Relaxed structures: amorphous Si22Ag20Ge9Te49

A learned potential made each cell by melting and quenching, and DFT then relaxed it at 0 K.

A cell of the glass, with its volume free (20 Ag, 9 Ge, 22 Si and 49 Te atoms), relaxed in r2SCAN+rVV10:
100
Lattice="14.153 0 0 0 14.153 0 0 0 14.153" pbc="T T T"
Te 9.002 10.745 0.131
Te 8.545 0.774 0.246
Te 12.772 7.451 0.153
Ge 5.026 8.608 0.223
Te 10.187 5.111 0.503
Te 2.674 0.359 0.583
Si 12.837 10.036 0.64
Ag 7.919 3.491 0.821
Te 5.711 0.456 1.029
Te 5.225 4.488 1.198
Si 2.821 8.253 1.224
Ag 2.743 3.04 1.337
Te 13.1 13.121 1.285
Te 1.299 10.367 1.438
Ag 12.013 2.894 1.473
Ag 6.799 11.995 1.462
Ag 3.818 12.141 1.743
Ag 0.325 1.431 1.843
Si 10.732 10.085 1.876
Te 6.644 8.504 2.319
Ag 1.606 5.291 2.709
Te 10.349 1.362 3.008
Ge 13.083 7.59 2.983
Te 10.381 7.855 3.004
Ag 6.543 2.129 3.066
Te 13.088 4.862 3.443
Si 11.809 13.477 3.382
Ge 5.375 6.302 3.461
Te 8.288 4.321 3.596
Te 2.998 7.659 3.651
Si 10.457 11.595 3.658
Ag 5.575 10.606 3.771
Te 8.111 12.533 4.024
Te 3.284 3.589 4.362
Te 3.993 12.81 4.374
Te 0.694 1.398 4.56
Ag 5.926 4.137 5.119
Si 13.213 13.833 5.174
Ag 4.707 1.321 5.301
Ge 9.988 2.927 5.27
Ag 7.941 10.121 5.545
Te 0.043 11.545 5.608
Si 13.814 4.843 5.875
Te 10.705 10.447 5.96
Te 7.617 1.794 6.164
Te 6.745 7.725 6.241
Si 2.428 12.041 6.244
Te 0.297 7.32 6.268
Si 1.835 4.044 6.437
Ge 9.792 12.917 6.471
Te 9.976 6.16 6.616
Te 2.911 9.694 6.97
Ag 5.583 10.062 6.993
Te 11.716 0.398 7.08
Te 6.158 12.699 7.325
Te 2.842 6.219 7.433
Si 3.839 1.14 7.607
Si 12.075 5.13 7.575
Te 5.332 4.716 8.018
Si 3.019 13.193 8.226
Te 1.701 2.389 8.301
Si 8.391 13.062 8.431
Si 6.773 6.766 8.611
Si 13.309 6.867 8.551
Si 7.767 1.25 8.759
Si 8.864 5.711 8.858
Te 13.141 9.343 9.036
Si 5.43 1.331 9.341
Te 11.522 3.283 9.397
Si 8.874 3.366 9.399
Ag 1.923 10.418 9.436
Ge 4.619 11.732 9.414
Ag 10.532 9.457 9.628
Te 0.967 13.05 9.751
Te 8.375 10.977 9.894
Si 5.448 3.427 10.318
Te 5.672 8.201 10.374
Te 0.264 5.707 10.474
Te 10.064 6.892 10.791
Te 5.021 13.866 11.282
Te 8.187 0.148 11.642
Te 7.609 3.829 11.629
Ge 11.95 4.922 11.619
Ge 13.782 8.496 11.608
Te 11.147 0.528 11.714
Te 3.4 3.76 11.689
Te 2.296 8.932 11.686
Te 14.091 1.323 11.827
Ag 10.314 11.363 11.8
Ag 2.254 13.886 12.061
Te 13 11.047 12.46
Si 5.979 7.061 12.726
Ge 2.008 11.265 12.982
Ag 8.287 6.35 13.067
Ag 10.509 2.83 13.151
Si 4.243 5.56 13.262
Te 4.894 11.08 13.568
Te 14.1 3.214 13.855
Te 1.87 6.224 14.148
Ag 10.72 13.067 14.065

A cell of the glass, with its volume free (20 Ag, 9 Ge, 22 Si and 49 Te atoms), relaxed in r2SCAN+rVV10:
100
Lattice="14.1795 0 0 0 14.1795 0 0 0 14.1795" pbc="T T T"
Si 3.492 6.318 0.164
Si 1.498 3.503 0.324
Ge 11.04 13.337 0.258
Te 3.714 8.877 0.407
Te 7.513 9.948 0.565
Si 11.903 6.163 0.747
Te 12.68 10.315 0.708
Ge 7.619 13.891 0.805
Ag 13.49 2.447 1.043
Te 1.651 13.356 1.447
Te 5.663 1.326 1.486
Te 0.016 7.232 1.454
Ag 10.122 11.222 1.481
Ag 4.395 12.777 1.526
Ag 10.497 2.636 1.554
Ag 8.18 4.298 1.997
Si 2.756 3.136 2.291
Si 3.668 5.355 2.313
Te 12.019 0.467 2.382
Ge 6.191 11.306 2.501
Te 10.859 5.138 2.831
Te 14.104 11.561 2.768
Ag 3.21 0.794 3.053
Te 8.437 12.829 3.084
Te 0.39 3.713 3.317
Te 10.376 9.074 3.31
Ag 8.666 6.77 3.436
Te 7.095 2.431 3.617
Te 5.78 6.094 3.621
Ag 2.929 12.042 3.703
Ag 9.617 1.207 3.841
Ge 1.792 6.211 3.752
Te 2.808 8.982 3.781
Si 6.409 9.897 4.438
Si 4.925 8.151 4.928
Si 8.617 9.412 5.019
Te 14.119 0.31 5.362
Te 13.748 6.942 5.369
Te 4.201 1.312 5.564
Te 10.751 2.957 5.765
Ag 13.564 3.001 5.926
Te 3.054 5.002 5.921
Ag 0.986 9.447 5.99
Te 8.113 7.265 6.228
Te 12.719 10.839 6.245
Ge 6.358 11.392 6.333
Te 2.8 11.911 6.45
Si 2.153 0.229 6.544
Te 9.025 11.511 6.526
Ag 10.211 5.542 6.927
Si 1.143 6.046 7.145
Ge 5.055 13.374 7.162
Te 7.818 0.636 7.291
Si 4.589 7.804 7.317
Te 6.349 3.905 7.416
Si 13.373 13.034 7.355
Si 10.099 1.617 7.78
Te 12.173 7.118 8.057
Te 2.159 8.178 8.272
Ge 11.437 9.657 8.319
Te 13.892 4.345 8.357
Ag 8.775 9.552 8.45
Te 5.789 9.849 8.442
Si 8.631 4.666 8.565
Si 5.501 5.989 8.618
Te 11.446 13.878 8.725
Te 1.599 1.185 8.864
Si 0.749 12.958 9.169
Ag 6.846 2.112 9.568
Ge 2.65 11.359 9.676
Ag 7.673 13.494 9.685
Te 4.729 13.273 9.902
Te 9.889 2.908 9.965
Te 3.551 5.005 10.037
Si 7.422 5.993 10.036
Ag 4.013 2.025 10.477
Te 12.85 10.123 10.525
Te 8.879 7.943 10.627
Ag 0.743 4.09 10.902
Si 13.723 12.441 11.122
Ge 12.061 6.459 11.443
Te 8.818 11.927 11.525
Te 0.623 6.89 11.752
Te 4.423 8.652 11.776
Ag 7.028 9.642 11.756
Si 6.605 5.103 12.067
Te 6.252 2.592 12.17
Si 4.53 6.1 12.177
Te 1.631 11.64 12.286
Te 12.462 0.014 12.357
Te 1.717 2.087 12.508
Te 4.801 12.647 12.962
Te 12.182 4.276 13.233
Si 7.195 12.076 13.409
Ag 9.408 4.006 13.514
Te 10.98 8.016 13.481
Te 9.286 1.115 13.586
Ag 0.999 9.266 13.65
Si 1.261 5.785 13.946
Te 7.701 6.056 14.093

A cell of the glass, with its volume free (20 Ag, 9 Ge, 22 Si and 49 Te atoms), relaxed in r2SCAN+rVV10:
100
Lattice="14.2121 0 0 0 14.2121 0 0 0 14.2121" pbc="T T T"
Ag 14.043 6.999 0.062
Ge 12.591 11.679 0.06
Ge 8.653 6.32 0.183
Te 8.325 3.704 0.676
Te 2.381 7.983 0.768
Ag 0.117 9.815 0.755
Si 6.782 12.379 0.833
Te 6.093 7.158 1.002
Ge 10.771 2.757 1.09
Te 11.778 8.324 1.137
Si 8.413 10.712 1.325
Te 2.366 13.48 1.434
Ag 9.819 0.158 1.599
Te 1.066 3.834 1.728
Te 5.278 2.371 1.936
Ag 5.117 13.8 1.851
Te 12.349 13.484 2.043
Ag 12.225 10.714 2.6
Te 1.739 11.091 2.835
Si 3.014 2.759 2.964
Ag 9.269 3.855 3.193
Te 1.779 7.12 3.37
Si 7.995 9.848 3.487
Te 5.526 10.463 3.517
Si 2.37 0.606 3.58
Te 8.327 7.313 3.664
Te 8.228 0.358 3.89
Ag 14.035 8.806 4.127
Te 11.549 2.95 4.363
Ge 5.902 2.214 4.635
Te 0.208 0.381 4.839
Ag 3.018 9.143 4.817
Te 3.484 4.129 4.963
Te 4.199 13.802 5.026
Si 0.813 12.105 5.07
Te 7.498 4.448 5.248
Te 12.807 10.912 5.317
Si 9.745 1.509 5.537
Te 9.267 10.454 5.592
Si 9.576 7.92 5.81
Te 12.009 7.121 5.853
Ag 1.448 2.703 6.135
Ge 5.12 10.561 6.237
Te 5.085 7.829 6.346
Si 2.579 11.305 6.515
Ge 11.568 4.549 6.597
Si 8.544 2.92 7.013
Te 10.93 14.02 6.979
Te 3.239 0.942 7.46
Te 6.772 1.114 7.605
Te 1.504 7.074 7.597
Te 13.811 3.827 7.757
Te 8.288 7.159 7.957
Te 0.99 9.845 8.095
Si 2.426 12.915 8.29
Ag 8.549 13.224 8.297
Ag 12.776 1.382 8.419
Te 4.695 4.667 8.442
Si 3.9 7.111 8.48
Ag 9.999 4.111 8.587
Te 14.126 12.919 8.582
Te 6.958 11.091 8.871
Te 11.746 9.295 8.995
Ag 7.356 4.677 9.274
Ag 10.051 1.215 9.39
Ge 13.426 6.649 9.629
Ag 4.292 11.349 9.552
Si 9.843 7.867 9.905
Si 6.172 1.622 10.077
Te 2.032 1.695 10.247
Te 10.634 12.595 10.474
Ge 4.287 3.089 10.564
Te 11.005 5.691 10.606
Te 4.437 8.378 10.579
Si 2.975 13.488 10.568
Ag 2.136 9.87 10.679
Te 8.266 2.575 11.045
Te 0.884 4.9 11.178
Te 12.33 1.557 11.352
Si 12.331 9.894 11.443
Ge 7.612 10.694 11.381
Ag 13.242 12.351 11.414
Te 5.317 13.884 11.508
Te 0.035 8.263 11.716
Te 7.608 6.237 11.795
Si 8.678 8.555 11.969
Te 1.688 12.113 12.254
Si 9.134 12.255 12.427
Si 13.549 3.438 12.531
Ag 4.803 6.572 12.666
Te 4.494 3.836 12.999
Si 10.764 9.114 13.057
Te 5.606 10.76 13.201
Ag 12.543 0.155 13.678
Ag 2.255 5.464 13.677
Te 8.069 14.174 13.668
Te 0.722 1.858 13.969
Te 12.149 4.853 14.105
Si 10.24 11.099 14.1
Si 7.355 9.07 14.159

A cell of the glass, with its volume free (20 Ag, 9 Ge, 22 Si and 49 Te atoms), relaxed in r2SCAN+rVV10:
100
Lattice="14.1295 0 0 0 14.1295 0 0 0 14.1295" pbc="T T T"
Ag 6.643 8.819 0.097
Te 4.23 0.769 0.409
Te 0.88 12.127 0.578
Te 9.527 12.206 0.61
Ge 6.954 11.362 0.71
Te 4.308 4.836 1.004
Ag 11.948 6.467 1.345
Ag 6.216 2.67 1.441
Te 8.534 4.352 1.352
Te 3.591 10.34 1.607
Te 12.699 3.664 1.78
Te 0.975 7.408 1.857
Te 12.279 9.492 1.888
Si 0.779 9.999 2.082
Ag 3.966 13.157 2.551
Ge 3.332 6.583 2.692
Si 10.331 3.182 2.77
Te 7.024 8.514 2.884
Te 12.292 13.76 2.857
Te 2.376 3.017 3.025
Si 4.492 8.611 3.165
Te 6.658 12.357 3.327
Ge 7.732 5.936 3.466
Te 10.265 6.967 3.588
Si 10.377 1.04 3.857
Si 8.151 0.225 4.118
Te 6.721 2.308 4.155
Si 13.071 4.272 4.229
Si 0.622 11.052 4.241
Si 2.67 5.065 4.433
Te 1.841 13.33 4.409
Si 10.812 4.704 4.48
Ag 4.105 1.532 4.568
Si 12.544 11.981 4.665
Te 10.308 10.74 4.865
Si 0.542 5.621 5.264
Ag 7.132 10.394 5.348
Te 13.604 2.274 5.635
Te 3.905 9.18 5.602
Ag 6.774 4.861 5.67
Te 13.595 7.886 5.67
Si 1.354 9.538 5.886
Te 7.876 7.699 6.223
Te 4.05 13.355 6.188
Ge 10.92 1.482 6.334
Te 4.01 4.605 6.504
Te 9.776 4.172 6.67
Te 8.276 14.079 6.651
Ag 5.276 7.06 6.918
Si 10.049 12.172 6.949
Te 12.461 13.09 6.967
Si 14.034 4.615 7.265
Ag 4.001 1.825 7.478
Te 6.676 11.164 8.022
Ge 11.873 5.57 8.053
Te 1.374 10.748 8.121
Te 6.504 2.775 8.24
Te 1.527 0.962 8.476
Si 8.638 7.868 8.596
Ag 3.968 11.765 8.598
Te 10.859 9.106 8.767
Si 0.405 3.148 9.007
Te 0.856 6.621 9.053
Ag 9.331 11.491 9.238
Si 6.857 9.093 9.465
Te 4.893 7.507 9.629
Te 12.008 3.367 9.714
Te 8.694 5.738 9.922
Ge 6.111 4.994 10.147
Te 9.821 0.188 10.166
Ge 7.451 1.397 10.272
Ag 3.565 1.156 10.351
Ag 12.691 7.606 10.463
Si 1.277 4.625 10.572
Te 13.267 11.889 10.731
Si 1.151 10.325 10.82
Te 5.731 13.646 10.796
Te 3.499 11.091 11.369
Te 3.456 3.702 11.526
Ag 10.496 9.373 11.519
Te 0.607 0.95 11.711
Te 7.634 9.98 11.73
Ag 9.259 12.296 11.941
Si 11.844 4.101 12.222
Te 7.053 3.059 12.317
Ag 8.353 7.226 12.374
Te 0.781 8.491 12.375
Ag 10.622 1.876 12.528
Ag 2.656 13.405 12.633
Ag 9.411 4.432 12.825
Te 11.204 6.682 12.765
Te 0.17 4.742 12.86
Te 5.408 6.652 13.167
Ag 3.638 8.854 13.252
Si 12.956 12.137 13.261
Si 1.855 2.598 13.38
Ge 6.18 13.47 13.487
Te 12.691 0.534 13.689
Ge 11.317 10.42 13.736
Te 8.271 0.962 13.951

A cell of the glass, with its volume free (20 Ag, 9 Ge, 22 Si and 49 Te atoms), relaxed in r2SCAN+rVV10:
100
Lattice="14.2598 0 0 0 14.2598 0 0 0 14.2598" pbc="T T T"
Te 2.475 1.08 0.013
Te 3.701 4.867 0.236
Ag 9.296 8.873 0.165
Te 8.25 12.804 0.379
Si 13.177 8.515 0.735
Te 0.376 10.5 0.705
Ag 6.949 0.979 0.956
Te 10.685 3.295 1.032
Ag 5.874 6.272 1.08
Ge 12.97 1.797 1.501
Ag 5.878 3.462 1.647
Te 0.072 6.37 1.621
Ag 11.393 5.727 2.072
Te 4.5 12.665 2.08
Te 11.088 8.579 2.192
Ag 9.51 10.924 2.199
Ag 8.152 5.14 2.416
Ge 2.523 0.298 2.619
Te 3.608 8.711 2.561
Te 8.504 2.494 2.697
Te 7.364 7.664 2.961
Te 11.42 12.804 3.08
Ge 14.143 13.504 3.166
Te 4.185 2.208 3.576
Ge 1.469 7.551 3.551
Si 3.492 10.97 3.771
Te 7.4 11.154 3.979
Te 0.058 3.159 4.06
Ag 9.91 6.941 4.152
Ge 1.214 11.624 4.402
Te 14.066 9.369 4.53
Si 2.432 3.437 4.892
Si 2.375 5.814 5.119
Si 6.925 6.789 5.317
Te 10.614 4.592 5.382
Te 13.834 0.759 5.454
Si 10.729 12.682 5.479
Si 9.035 11.114 5.786
Te 5.502 13.759 5.771
Te 6.751 2.942 5.919
Te 9.569 0.644 6
Ge 4.533 11.228 6.033
Si 8.192 4.94 6.144
Te 4.436 6.897 6.24
Te 9.918 8.808 6.304
Te 0.491 5.631 6.919
Te 2.066 12.036 6.896
Si 7.519 8.197 7.113
Ag 13.972 8.402 7.053
Te 12.561 12.319 7.17
Te 2.523 2.651 7.325
Ag 4.833 4.236 7.3
Si 7.538 13.969 7.284
Ag 11.823 5.976 7.45
Ag 3.502 0.152 7.56
Ag 5.943 9.942 7.746
Ge 11.834 0.728 7.959
Te 8.23 11.731 8.212
Te 8.116 6.08 8.443
Te 2.12 8.875 8.504
Si 1.851 6.368 8.969
Te 12.074 8.364 9.044
Te 7.051 1.382 9.117
Te 10.568 3.371 9.12
Si 3.714 4.994 9.325
Ag 13.177 4.106 9.619
Ag 12.056 11.154 9.813
Te 14.147 1.405 9.976
Ag 10.629 6.087 10.011
Ge 4.652 10.446 10.046
Te 4.22 13.097 10.129
Te 10.578 13.842 10.359
Te 0.378 12.058 10.45
Te 5.15 6.592 10.633
Si 1.09 9.688 10.746
Te 3.198 3.039 10.832
Si 8.104 0.055 10.991
Si 13.636 8.089 11.036
Te 0.524 5.831 11.071
Si 10.802 2.02 11.236
Te 7.074 10.32 11.458
Te 6.897 4.509 11.677
Si 12.954 1.82 12.152
Te 3.132 9.715 12.299
Te 10.718 10.161 12.266
Si 7.07 12.695 12.425
Si 4.891 13.506 12.56
Te 8.672 1.941 12.682
Si 4.818 3.396 12.719
Te 10.698 6.099 12.765
Ag 13.254 11.398 12.764
Si 12.174 8.17 12.872
Ag 8.029 6.605 13.246
Ag 4.079 7.266 13.18
Si 5.005 1.284 13.748
Ag 10.772 12.641 13.658
Te 13.788 3.556 13.775
Te 13.039 14.13 13.763
Te 6.597 8.939 13.92
Ge 3.003 12.55 13.91

A cell of the glass, with its volume free (20 Ag, 9 Ge, 22 Si and 49 Te atoms), relaxed in r2SCAN+rVV10:
100
Lattice="14.0867 0 0 0 14.0867 0 0 0 14.0867" pbc="T T T"
Ag 12.679 12.781 0.151
Te 6.976 5.447 0.28
Si 6.161 13.349 0.285
Si 1.777 1.999 0.535
Ag 9.758 5.807 0.451
Si 1.363 7.12 0.456
Si 13.115 7.147 0.519
Te 7.608 2.692 0.673
Ge 9.43 8.534 0.684
Si 5.82 11.139 1.133
Te 2.875 13.82 1.147
Te 12.174 5.006 1.534
Ag 5.502 1.04 1.822
Ag 10.188 2.166 2.029
Ag 4.983 5.3 2.306
Te 7.867 10.135 2.346
Ag 7.013 7.395 2.387
Te 12.576 8.841 2.378
Te 2.734 7.046 2.54
Ge 1.18 9.953 2.522
Te 13.648 12.238 2.724
Te 0.851 2.374 2.851
Te 4.081 11.012 2.959
Si 1.403 13.974 3.261
Te 4.487 2.845 3.63
Te 8.145 0.843 3.719
Ge 12.931 6.616 3.803
Te 9.509 5.203 3.956
Te 12.17 1.006 4.27
Ge 1.135 5.55 4.359
Ge 4.916 13.12 4.594
Si 6.652 2.622 4.885
Te 5.781 6.609 4.858
Ag 10.115 2.655 5.015
Ag 11.773 12.4 5.041
Ag 7.057 9.094 5.086
Si 10.953 6.914 5.281
Si 2.478 13.326 5.327
Si 7.493 4.831 5.391
Te 9.918 9.184 5.383
Te 1.684 10.875 5.58
Te 12.877 4.095 5.949
Te 9.169 12.921 6.003
Te 0.624 7.647 6.061
Si 13.524 1.705 6.32
Te 2.477 3.444 6.496
Te 5.864 11.27 6.45
Ag 4.192 5.524 6.858
Si 1.135 0.265 7.142
Te 6.305 1.524 7.168
Si 3.598 10.368 7.151
Ag 3.655 1.011 7.354
Ag 8.264 8.102 7.526
Te 13.278 12.488 7.473
Te 9.743 1.223 7.57
Si 13.876 5.759 7.727
Te 8.23 5.055 7.771
Te 11.372 6.523 7.835
Si 12.204 0.701 7.933
Te 3.353 7.942 7.95
Ge 12.069 9.151 8.287
Ge 5.882 3.965 8.356
Ge 9.544 12.083 8.629
Te 1.155 3.541 9.096
Te 5.971 8.314 9.158
Si 1.926 1.066 9.342
Te 2.991 11.604 9.284
Te 9.712 9.576 9.54
Ag 3.625 4.714 9.573
Ag 0.097 11.011 9.761
Te 7.207 12.81 9.821
Te 10.854 3.112 9.978
Si 12.278 1.034 10.207
Ag 4.182 1.648 10.261
Te 13.56 8.292 10.51
Ag 2.227 9.272 10.77
Ag 5.143 10.443 10.795
Te 6.436 3.392 10.909
Te 10.946 13.044 10.902
Si 0.353 0.692 11.127
Ag 6.179 6.214 11.137
Te 3.383 6.727 11.41
Si 8.676 0.084 11.511
Ag 7.958 10.925 11.731
Te 10.205 6.635 11.831
Ge 8.904 2.561 11.955
Te 13.873 4.488 12.115
Te 0.399 12.479 12.115
Te 4.905 13.742 12.234
Ag 3.118 11.6 12.451
Si 12.095 8.115 12.626
Te 7.652 8.381 12.66
Si 0.025 2.076 13.027
Si 1.989 5.445 13.018
Te 11.111 10.308 13.442
Te 5.04 9.409 13.545
Te 3.534 3.563 13.714
Te 1.373 9.564 13.794
Te 8.603 12.993 13.803
Te 11.802 1.328 13.886
